Relaxed crystal structures

Y2SiSe (I41/amd), relaxed in r2SCAN+rVV10:
{"group": "I4_1/amd", "origin": 2, "cell": {"a": 5.791, "c": 11.662}, "sites": [["Y", "8e", 0, 0.25, 0.1202], ["Si", "4a", 0, 0.75, 0.125], ["Se", "4b", 0, 0.25, 0.375]]}

Y2SiSe (R-3m), relaxed in r2SCAN+rVV10:
{"group": "R-3m", "cell": {"a": 4.094, "c": 20.353}, "sites": [["Y", "6c", 0, 0, 0.2547], ["Si", "3a", 0, 0, 0], ["Se", "3b", 0, 0, 0.5]]}

Sc2SiSe (R-3m), relaxed in r2SCAN+rVV10:
{"group": "R-3m", "cell": {"a": 3.834, "c": 19.275}, "sites": [["Sc", "6c", 0, 0, 0.2544], ["Si", "3a", 0, 0, 0], ["Se", "3b", 0, 0, 0.5]]}

AlSiSe3 (P-31m), relaxed in r2SCAN+rVV10:
{"group": "P-31m", "cell": {"a": 6.278, "c": 6.681}, "sites": [["Al", "2c", "1/3", "2/3", 0], ["Si", "2e", 0, 0, 0.1672], ["Se", "6k", 0.3541, 0, 0.2447]]}
